Relaxed crystal structures

LaPtCu (Pnma), relaxed in r2SCAN:
{"group": "Pnma", "cell": {"a": 7.251, "b": 4.376, "c": 7.833}, "sites": [["La", "4c", 0.0109, 0.25, 0.7073], ["Pt", "4c", 0.2767, 0.25, 0.4051], ["Cu", "4c", 0.1729, 0.25, 0.0804]]}

LaPtCu (P63/mmc), relaxed in PBEsol:
{"group": "P6_3/mmc", "cell": {"a": 4.354, "c": 7.588}, "sites": [["La", "2a", 0, 0, 0], ["Pt", "2c", "1/3", "2/3", 0.25], ["Cu", "2d", "1/3", "2/3", 0.75]]}

LaPtAu (P63/mmc), relaxed in r2SCAN:
{"group": "P6_3/mmc", "cell": {"a": 4.661, "c": 7.486}, "sites": [["La", "2a", 0, 0, 0], ["Pt", "2c", "1/3", "2/3", 0.25], ["Au", "2d", "1/3", "2/3", 0.75]]}

LaPtAl (P63/mmc), relaxed in r2SCAN:
{"group": "P6_3/mmc", "cell": {"a": 4.409, "c": 8.324}, "sites": [["La", "2a", 0, 0, 0], ["Pt", "2c", "1/3", "2/3", 0.25], ["Al", "2d", "1/3", "2/3", 0.75]]}
